Relaxed structures: amorphous C77H23 at 2.461 g/cm³

A learned potential made each cell by melting and quenching, and DFT then relaxed it at 0 K.

A cell of the glass, at a fixed density (C93H28), relaxed in r2SCAN+rVV10:
121
Lattice="9.1765 0 0 0 9.1765 0 0 0 9.1765" pbc="T T T"
C 6.561 6.832 0.028
H 4.476 7.165 0.45
C 6.894 4.361 0.516
C 7.283 0.019 0.647
C 7.415 1.359 0.671
C 2.979 2.095 0.651
C 4.206 2.752 0.75
H 3.788 5.43 0.93
H 0.617 0.93 1.091
C 1.399 3.844 1.113
H 6.474 6.947 1.074
C 0.552 6.217 1.153
C 1.497 5.161 1.585
C 2.026 2.538 1.733
C 7.023 3.762 1.885
C 0.857 1.366 2.049
C 7.454 2.119 1.992
C 4.281 3.57 2.021
C 3.88 5.183 1.983
H 5.851 5.853 2.037
C 0.188 7.277 1.952
C 7.065 8.645 2.022
H 7.454 6.502 2.157
H 8.872 4.7 2.378
C 7.893 7.445 2.413
C 5.596 8.719 2.434
H 7.533 0.208 2.648
C 4.963 6.094 2.613
C 4.69 7.614 2.566
C 5.18 0.85 2.737
C 8.739 1.788 2.693
C 5.677 3.421 2.68
C 2.497 5.515 2.671
C 3.203 2.683 2.794
C 3.369 7.985 2.808
C 2.891 0.095 2.894
C 7.958 4.431 2.864
C 6.162 1.948 2.96
C 1.43 0.206 3.054
C 1.02 7.728 3.076
C 3.789 1.22 3.233
C 2.354 7.018 3.266
H 7.526 5.287 3.359
H 8.232 3.739 3.647
C 2.519 4.701 3.918
C 7.99 7.501 3.944
C 2.881 3.376 4.021
C 5.677 4.163 3.99
C 5.294 5.577 3.981
H 0.273 6.006 3.993
C 8.799 1.45 4.057
H 1.574 1.914 4.188
C 0.185 7.079 4.219
C 1.033 0.979 4.296
H 7.886 8.534 4.255
H 7.225 6.901 4.423
C 6.408 1.922 4.535
C 3.821 1.312 4.889
C 2.379 6.903 4.9
C 7.791 1.483 4.986
C 6.083 3.337 4.975
C 2.535 5.438 5.059
C 5.383 6.365 5.064
C 3.208 2.732 5.209
C 4.83 7.719 5.34
H 6.659 8.663 5.299
C 5.293 1.125 5.404
H 8.1 3.743 5.45
C 5.608 8.826 5.412
H 0.656 3.719 5.503
C 0.882 7.209 5.546
C 1.545 0.492 5.626
C 3.023 0.177 5.672
C 3.369 7.789 5.695
H 5.847 5.838 5.872
C 8.94 3.728 6.138
C 0.717 8.589 6.129
H 1.425 1.357 6.271
C 2.574 4.807 6.284
C 5.947 3.275 6.4
C 2.953 3.459 6.393
C 8.153 1.303 6.468
H 3.302 0.481 6.669
C 5.414 1.944 6.692
H 7.437 7.506 6.701
H 6.989 6.001 6.822
C 0.605 6.224 6.773
H 7.221 1.373 7.038
C 8.953 2.501 6.977
C 8.878 4.928 7.019
H 4.877 5.785 6.991
C 8.745 9.153 6.959
C 2.081 5.836 7.23
C 3.119 7 7.265
H 3.057 3.015 7.374
C 6.456 4.032 7.415
C 7.378 5.204 7.432
C 7.988 7.978 7.508
C 4.332 6.231 7.797
C 0.067 7.069 7.93
C 5.06 1.625 7.96
C 0.548 0.156 8.075
C 0.542 2.499 8.132
C 2.566 8.024 8.193
C 1.141 8.084 8.16
C 4.652 0.263 8.318
H 3.967 5.354 8.34
H 2.073 5.521 8.268
C 0.21 4.751 8.4
C 5.515 8.422 8.351
C 3.239 0.008 8.527
C 1.167 1.268 8.475
C 5.124 7.055 8.741
C 7.005 8.241 8.661
C 6.152 3.673 8.76
C 7.434 5.63 8.949
C 2.491 1.143 8.951
H 7.615 1.937 8.961
C 5.18 2.645 8.963
C 0.75 3.676 8.964
C 8.97 5.981 9.066

A cell of the glass, at a fixed density (C94H28), relaxed in r2SCAN+rVV10:
122
Lattice="9.2085 0 0 0 9.2085 0 0 0 9.2085" pbc="T T T"
C 9.154 3.951 0.039
C 5.705 8.339 0.207
C 2.253 0.257 0.289
C 6.677 5.277 0.351
C 7.573 6.432 0.354
C 1.019 6.568 0.404
H 4.454 1.236 0.532
C 5.129 5.46 0.531
C 3.332 8.621 0.456
C 2.317 6.124 0.584
C 5.847 2.773 0.868
C 0.188 1.039 1.346
C 4.714 1.909 1.304
C 8.617 3.964 1.252
C 1.371 0.172 1.38
C 3.597 2.848 1.497
C 0.201 6.751 1.545
H 2.645 2.336 1.604
C 7.306 4.538 1.567
C 5.751 8.095 1.62
C 7.929 6.795 1.694
H 8.513 0.607 1.815
C 4.342 5.409 1.807
C 3.106 6.411 1.753
C 3.266 8.021 1.839
H 0.404 1.972 1.873
C 6.476 3.385 1.859
C 3.545 4.104 1.936
H 9.137 3.577 2.108
H 1.509 3.948 2.179
C 6.75 7.49 2.357
C 1.899 8.559 2.367
C 4.598 8.618 2.443
H 6.877 0.76 2.734
C 4.78 1.052 2.672
C 7.614 5.595 2.653
C 0.718 6.096 2.696
C 2.342 4.328 2.775
C 2.173 5.838 2.867
H 2.668 1.29 3.138
C 5.06 5.603 3.129
C 6.64 2.795 3.163
H 8.491 8.705 3.229
C 6.18 1.37 3.318
H 7.73 2.782 3.251
C 6.42 6.282 3.327
C 8.937 5.43 3.384
H 4.713 8.237 3.446
H 5.274 4.61 3.511
C 3.627 1.414 3.626
C 1.316 8.257 3.609
H 0.454 1.619 3.741
H 4.383 3.398 3.81
H 6.33 3.428 4.004
C 2.788 6.44 4.042
C 2.32 3.642 4.138
C 9.183 8.769 4.067
C 4.173 6.215 4.17
H 3.638 0.643 4.397
C 3.646 2.826 4.355
C 0.075 0.992 4.548
C 2.142 7.553 4.516
C 9.176 4.67 4.558
C 6.514 1.062 4.8
H 7.967 2.664 4.839
C 1.174 3.879 4.887
C 6.423 6.445 4.918
H 5.231 8.604 5.026
C 6.291 8.824 4.979
C 7.973 1.616 5.096
H 9.032 6.889 5.116
C 7.099 7.779 5.082
C 4.945 6.574 5.211
C 8.577 7.875 5.179
H 2.075 1.332 5.33
C 1.118 1.031 5.721
C 4.185 2.4 5.675
C 8.289 4.752 5.681
H 3.216 8.837 5.791
C 5.573 1.774 5.9
C 7.003 5.373 5.858
C 2.409 8.086 5.853
H 6.122 2.699 6.142
C 0.999 3.479 6.328
C 1.234 8.906 6.43
C 4.31 6.525 6.468
C 8.295 1.664 6.569
C 9.009 8.389 6.589
C 0.557 2.036 6.72
C 3.365 2.503 6.748
C 2.953 6.971 6.676
C 8.973 4.256 6.831
C 8.043 0.29 6.944
C 2.388 3.566 6.953
C 5.614 0.832 7.108
H 7.646 2.341 7.091
C 6.312 5.197 7.079
C 6.76 0.039 7.413
C 5.025 5.739 7.362
H 1.568 9.077 7.436
C 2.171 6.429 7.63
C 3.367 1.451 7.736
C 8.942 7.404 7.713
C 4.467 0.56 7.832
H 5.097 3.213 8.129
C 8.389 4.269 8.079
H 6.544 2.267 8.208
C 0.889 6.782 8.192
C 0.97 1.982 8.29
C 2.265 4.088 8.298
C 6.89 4.449 8.279
C 6.728 8.27 8.449
C 2.236 1.237 8.494
C 7.812 7.387 8.535
C 6.061 3.136 8.634
C 2.864 5.475 8.611
C 4.381 5.513 8.614
H 8.932 0.291 8.705
C 1.225 3.403 8.858
C 4.467 8.802 8.906
H 8.138 1.817 9.032
C 9.081 1.293 9.105

A cell of the glass, at a fixed density (C93H28), relaxed in r2SCAN+rVV10:
121
Lattice="9.1765 0 0 0 9.1765 0 0 0 9.1765" pbc="T T T"
C 5.322 2.742 0.08
C 0.606 7.955 0.285
C 3.07 2.119 0.519
C 1.681 2.21 0.498
C 5.823 4.056 0.629
C 8.913 8.927 0.693
H 2.309 8.884 0.809
H 7.785 2.094 0.87
C 2.738 6.884 0.909
H 0.569 4.911 1.039
C 5.489 8.336 1.003
C 7.713 5.855 1.07
H 8.219 6.815 1.101
C 6.726 8.945 1.106
C 1.779 7.985 1.175
C 5.166 1.948 1.324
C 8.718 4.765 1.331
C 3.852 1.508 1.503
C 0.951 1.752 1.652
C 0.276 0.411 1.903
C 6.772 3.495 1.861
C 8.224 3.64 1.864
H 1.925 4.528 1.89
C 3.815 6.633 1.881
C 5.803 4.606 2.037
C 4.977 7.406 1.968
C 6.736 5.787 2.24
C 5.987 2.345 2.333
H 1.729 1.686 2.396
C 9.026 2.51 2.4
C 7.11 0.082 2.505
H 4.114 3.445 2.501
C 1.292 8.622 2.535
C 3.53 0.886 2.685
C 8.331 0.963 2.819
C 3.579 5.46 2.827
H 6.233 0.528 2.904
C 4.589 4.336 2.861
C 2.22 4.788 2.912
H 0.407 5.768 2.925
C 6.092 6.986 2.875
H 7.411 5.461 3.031
C 2.479 0.063 3.21
H 2.647 2.725 3.275
C 1.359 5.816 3.428
C 7.103 8.031 3.385
C 0.524 7.8 3.533
C 5.508 2.102 3.632
C 0.602 2.866 3.639
C 4.407 1.246 3.745
C 2.004 3.484 3.734
C 8.421 7.442 3.66
H 5.702 6.568 3.788
H 6.852 4.547 4.201
C 4.038 5.831 4.157
C 1.497 6.926 4.187
C 8.433 1.033 4.296
H 8.277 6.624 4.339
C 4.735 4.554 4.407
C 2.808 8.994 4.538
C 0.178 2.056 4.643
H 8.652 4.749 4.623
H 7.197 2.502 4.833
C 6.123 2.655 4.85
C 3.876 0.699 4.926
C 6.099 4.23 4.907
C 3.844 6.913 4.87
C 6.87 8.435 4.862
C 2.554 7.599 5.055
C 7.665 0.379 5.238
C 2.486 3.572 5.161
C 3.748 4.034 5.448
C 8.839 5.114 5.627
H 0.063 6.12 5.567
C 4.783 7.303 5.802
C 0.593 2.226 5.942
C 6.174 7.741 5.857
C 5.579 1.969 6.037
H 0.492 4.563 6.037
C 4.517 1.125 6.087
C 1.633 3.075 6.201
C 6.44 4.744 6.248
H 8.76 7.609 6.311
C 7.727 5.073 6.56
C 7.683 0.895 6.671
C 4.203 4.146 6.829
C 2.61 7.787 6.777
H 2.6 0.861 6.944
C 4.115 7.684 6.919
C 9.087 1.428 6.974
C 2.003 9.149 6.996
C 0.685 0.134 7.064
H 4.294 0.745 7.059
C 6.53 1.821 7.089
H 1.636 5.86 7.081
C 5.444 4.662 7.245
C 6.359 8.108 7.245
C 8.93 8.138 7.247
C 1.977 3.222 7.555
H 8.438 3.228 7.73
C 1.825 6.728 7.719
C 7.601 8.818 7.677
C 3.341 3.504 7.785
C 5.109 8.091 7.824
C 8.108 5.385 7.889
H 9.159 5.369 8.125
C 8.894 2.339 8.17
C 0.59 7.392 8.209
C 6.462 2.161 8.385
C 1.112 2.701 8.542
H 3.427 5.556 8.634
C 5.835 5.114 8.67
H 4.839 0.616 8.844
C 3.9 2.825 8.821
C 7.21 5.592 8.858
C 2.696 6.307 8.872
C 7.743 1.757 9.046
H 5.114 5.864 9.005
C 4.7 8.737 9.029
C 7.69 0.204 9.159
H 3.646 8.597 9.171

A cell of the glass, at a fixed density (C94H28), relaxed in r2SCAN+rVV10:
122
Lattice="9.2085 0 0 0 9.2085 0 0 0 9.2085" pbc="T T T"
C 6.919 6.786 0.138
C 4.852 8.025 0.068
C 7.583 8.013 0.067
H 0.76 0.538 0.246
C 2.529 3.055 0.164
C 7.616 3.465 0.244
C 6.975 2.087 0.319
C 2.196 5.592 0.309
C 5.296 4.5 0.582
C 4.734 5.739 0.832
H 1.251 5.765 0.831
C 5.608 6.93 0.755
C 8.042 1.128 0.926
H 5.134 1.168 0.937
C 2.854 9.058 0.914
H 0.837 2.602 1.028
C 4.769 3.245 0.975
C 5.676 2.099 1.13
C 4.145 8.603 1.111
C 7.417 9.019 1.068
H 8.976 4.815 1.16
C 3.316 5.768 1.367
C 3.326 3.19 1.456
C 8.458 3.922 1.524
C 1.978 8.138 1.588
H 9.102 7.709 1.779
C 0.29 2.85 1.921
C 0.68 8.426 1.947
H 2.325 1.364 2.04
H 5.923 2.024 2.199
C 3.156 4.502 2.164
C 2.609 6.843 2.221
C 5.869 7.494 2.163
C 6.709 8.724 2.153
C 8.734 1.548 2.329
H 0.534 6.057 2.403
H 7.852 6.823 2.428
C 2.666 2.27 2.51
C 4.522 8.242 2.525
C 6.851 6.537 2.736
C 0.5 0.385 2.759
C 7.735 4.222 2.78
C 1.382 3.194 2.935
C 1.971 4.62 3.04
C 6.745 5.242 3.022
C 1.475 6.063 2.96
H 5.319 3.783 3.073
C 3.438 7.492 3.296
C 6.383 0.197 3.368
C 5.017 0.068 3.476
C 7.894 1.929 3.569
C 3.455 2.01 3.74
C 3.342 4.453 3.673
C 7.65 3.295 3.791
C 5.683 4.546 3.76
C 1.291 0.268 3.941
H 1.074 2.875 3.917
C 1.246 6.938 4.141
H 5.365 7.153 4.23
C 2.172 8.174 4.222
H 8.217 8.416 4.24
C 4.274 1.005 4.27
C 7.144 0.995 4.277
C 4.461 5.258 4.337
C 4.357 6.772 4.331
C 3.512 3.19 4.431
H 0.018 4.57 4.553
C 6.58 3.728 4.74
C 1.163 1.139 5.031
H 0.358 1.86 4.996
H 6.068 2.817 5.027
C 0.332 6.601 5.116
C 9.006 5.333 5.274
H 2.53 5.738 5.261
C 8.091 8.486 5.313
C 4.798 1.104 5.579
H 1.596 3.589 5.647
C 2.847 8.23 5.552
C 4.039 3.368 5.677
C 3.901 7.216 5.714
C 7.101 0.359 5.76
C 4.314 4.824 5.84
C 6.821 4.532 5.949
C 8.858 7.578 5.94
C 5.645 9.161 5.955
C 3.209 5.906 6.101
C 1.871 1.083 6.238
C 4.704 2.288 6.336
C 8.03 5.118 6.284
C 2.704 9.183 6.501
H 5.961 7.244 6.634
C 5.084 7.877 6.565
H 8.066 2.124 6.689
C 1.407 3.42 6.703
C 5.553 4.924 6.68
H 0.303 3.43 6.802
C 7.617 1.189 7.051
H 0.354 0.334 7.157
C 1.924 2.124 7.169
H 5.632 5.864 7.187
C 2.393 5.779 7.27
C 8.56 7.214 7.286
C 5.575 2.551 7.453
C 8.074 5.923 7.476
C 1.9 4.482 7.552
C 5.88 3.867 7.658
C 8.702 0.4 7.803
C 3.407 9.122 7.766
C 4.484 8.239 7.927
C 6.501 1.552 8.088
C 8.329 8.241 8.158
H 5.972 0.626 8.301
C 2.318 6.516 8.398
C 2.411 1.933 8.495
H 2.386 7.569 8.499
C 7.225 5.711 8.585
H 8.379 3.459 8.667
C 2.807 0.6 8.847
H 0.229 2.073 8.811
C 2.092 4.275 8.881
C 6.553 4.416 8.904
C 9.113 1.082 9.071

A cell of the glass, at a fixed density (C94H28), relaxed in r2SCAN+rVV10:
122
Lattice="9.2085 0 0 0 9.2085 0 0 0 9.2085" pbc="T T T"
C 0.642 4.67 0.186
C 4.883 6.266 0.237
C 1.504 7.361 0.245
C 8.475 0.653 0.281
C 2.552 2.847 0.314
C 7.261 1.28 0.513
H 5.729 5.871 0.787
C 1.396 2.084 1.005
C 3.661 6.577 0.976
H 2.547 0.314 1.073
C 4.856 3.139 1.139
C 8.045 7.577 1.058
H 7.011 7.311 1.239
C 0.086 4.156 1.326
C 5.293 9.103 1.28
C 3.559 3.089 1.391
C 6.276 0.837 1.494
H 7.329 4.824 1.48
H 3.331 5.678 1.478
C 1.889 0.884 1.72
C 1.217 7.235 1.676
H 1.036 0.26 1.947
H 1.96 4.924 1.864
C 8.988 7.084 1.9
C 0.744 3.046 1.983
C 3.548 7.595 2.011
C 5.74 3.701 2.113
C 8.207 4.681 2.114
C 4.442 8.622 2.279
H 2.419 1.108 2.638
C 6.237 1.586 2.609
C 6.752 2.924 2.571
C 1.805 4.169 2.62
C 2.299 7.549 2.631
H 8.301 0.523 2.721
C 3.13 3.487 2.776
C 8.464 6.005 2.82
C 5.281 4.741 2.996
C 7.925 3.546 3.115
C 9.095 2.566 3.178
C 4.357 0.188 3.431
C 4.019 4.497 3.427
H 3.017 2.628 3.46
C 7.198 6.397 3.48
C 8.66 1.085 3.576
C 5.98 5.809 3.635
H 7.45 8.446 3.648
C 5.351 1.223 3.672
C 1.362 4.844 3.845
H 0.342 0.55 3.914
H 0.477 2.893 4.022
C 0.171 5.765 3.998
C 2.427 8.055 3.987
H 7.698 3.963 4.093
C 7.245 7.608 4.326
C 3.507 8.892 4.402
C 3.554 4.981 4.678
H 8.753 5.242 4.732
C 5.244 6.554 4.674
C 0.347 7.103 4.709
C 7.65 1.207 4.757
C 6.173 0.89 4.909
C 2.193 4.779 4.935
C 5.927 7.696 4.927
C 5.329 2.084 4.96
C 1.539 7.775 5.019
H 1.022 1.958 5.119
C 8.407 7.616 5.313
H 4.351 1.932 5.413
C 6.011 3.274 5.486
C 4.243 5.88 5.466
C 8.114 2.083 5.682
H 5.39 4.118 5.705
C 4.02 8.845 5.746
C 5.598 8.895 5.707
C 0.364 1.932 5.985
C 7.228 3.165 6.081
C 1.564 5.143 6.148
H 6.523 6.039 6.077
H 2.625 1.723 6.298
H 0.489 0.923 6.38
H 1.43 6.172 6.399
C 1.806 8.119 6.377
H 8.478 5.833 6.598
C 8.543 8.039 6.646
H 3.004 3.374 6.743
C 0.718 4.312 6.72
C 3.229 8.283 6.734
C 0.926 2.865 7.024
C 4.433 6.068 6.994
C 6.028 6.109 7.032
H 4.898 2.248 7.11
C 2.463 2.482 7.068
C 6.093 8.878 7.125
C 0.658 8.025 7.207
C 7.572 4.049 7.276
C 8.76 5.01 7.251
C 6.397 4.811 7.697
C 6.249 7.444 7.686
C 7.528 8.212 7.729
C 3.786 7.316 7.753
C 5.367 0.484 8.14
C 4.726 1.879 8.112
C 0.002 2.51 8.167
C 7.918 2.975 8.218
C 3.144 1.985 8.346
C 5.39 4.207 8.311
C 4.293 5.183 8.334
H 2.858 0.949 8.539
H 1.12 0.812 8.566
C 8.96 5.426 8.632
C 5.09 7.483 8.636
C 0.544 7.88 8.613
C 2.853 5.205 8.662
C 2.753 6.732 8.906
C 5.496 2.904 8.998
C 0.428 1.478 9.085
C 6.952 2.474 9.078
C 2.018 4.25 9.076
H 8.056 5.739 9.128
C 8.406 8.408 9.085
C 5.128 8.815 9.168

A cell of the glass, at a fixed density (C94H28), relaxed in r2SCAN+rVV10:
122
Lattice="9.2085 0 0 0 9.2085 0 0 0 9.2085" pbc="T T T"
H 7.325 2.648 0.024
C 6.549 4.576 0.004
C 8.068 4.921 0.013
C 7.85 8.637 0.03
H 6.208 3.554 0.109
C 0.963 5.955 0.327
C 8.248 0.846 0.366
C 3.796 4.077 0.673
H 5.498 2.168 0.841
H 1.868 5.829 0.896
C 0.383 0.583 1.024
H 3.783 0.874 1.028
C 3.147 7.769 0.974
H 2.58 2.313 1.055
C 5.867 5.331 1.074
C 0.661 8.326 1.131
C 5.776 1.189 1.235
C 8.907 5.524 1.181
H 5.239 7.572 1.208
C 7.857 6.632 1.267
C 4.694 0.399 1.375
C 4.603 4.95 1.457
C 8.264 8.063 1.489
C 7.258 1.059 1.57
C 3.064 3.133 1.574
H 7.328 3.201 1.655
C 4.449 8.139 1.693
C 1.975 8.097 1.791
C 6.65 6.128 1.899
C 0.774 1.334 2.068
C 7.692 2.366 2.248
C 0.021 2.522 2.322
H 3.793 2.681 2.253
C 2.091 3.971 2.343
H 6.499 8.498 2.404
C 7.462 8.995 2.425
C 0.683 3.698 2.461
C 9.083 4.904 2.552
C 4.005 5.451 2.588
H 8.085 4.657 2.909
C 2.629 5.151 2.862
C 2.232 8.77 2.953
C 1.734 0.878 3.068
H 5.29 3.874 3.11
C 6.313 6.348 3.205
C 4.464 7.809 3.213
C 6.834 2.397 3.474
C 0.439 5.934 3.454
C 4.829 6.313 3.5
C 1.791 6.073 3.588
H 5.249 8.414 3.673
C 6.078 3.584 3.784
C 7.582 0.21 3.872
C 2.328 1.694 3.917
C 3.189 8.214 3.902
C 8.754 6.873 4.001
C 7.288 6.724 4.149
C 6.648 1.279 4.209
H 3.729 3.131 4.465
C 2.391 7.062 4.579
C 2.781 2.635 4.671
C 0.087 7.947 4.665
H 3.427 8.927 4.695
H 8.808 4.49 4.811
C 8.467 9.064 4.827
C 4.439 5.806 4.866
H 0.386 1.84 5.008
C 6.247 4.124 4.998
H 4.928 1.96 5.241
H 1.904 4.323 5.32
C 8.578 3.622 5.409
C 3.271 6.239 5.435
C 1.362 7.81 5.405
C 5.83 1.42 5.513
C 6.869 6.86 5.452
C 1.871 3.295 5.639
C 5.253 4.943 5.608
H 5.815 6.941 5.602
H 1.75 8.812 5.576
H 8.482 0.425 5.739
C 0.472 2.691 5.686
C 7.301 3.428 5.748
H 5.845 8.527 5.871
H 0.793 5.274 6.145
C 5.524 0.203 6.418
C 6.765 2.255 6.374
C 2.834 5.694 6.638
C 7.543 6.914 6.667
C 1.046 7.235 6.798
C 1.374 5.762 6.929
H 4.223 2.508 7.015
C 5.069 4.936 6.995
C 8.773 7.34 7.106
C 4.244 9.036 7.14
C 3.262 2.048 7.213
C 0.713 2.249 7.165
C 2.081 2.937 7.153
H 7.086 4.582 7.209
C 3.144 0.72 7.35
H 9.003 0.32 7.535
C 0.74 0.821 7.464
C 7.081 1.599 7.514
C 3.793 5.162 7.5
C 6.417 0.386 7.591
C 1.849 0.143 7.722
C 6.28 5.022 7.787
C 6.665 6.487 7.914
C 4.338 7.935 7.967
C 8.983 2.9 8.105
C 1.789 7.909 8.094
C 1.033 5.027 8.245
C 2.059 3.887 8.334
C 8.984 4.211 8.346
C 5.699 7.518 8.327
C 8.668 7.497 8.522
C 7.934 2.02 8.624
C 6.529 8.654 8.565
C 3.36 4.416 8.658
C 3.143 7.653 8.788
C 7.767 6.413 8.952
H 1.707 3.262 9.143
C 0.772 7.451 9.133
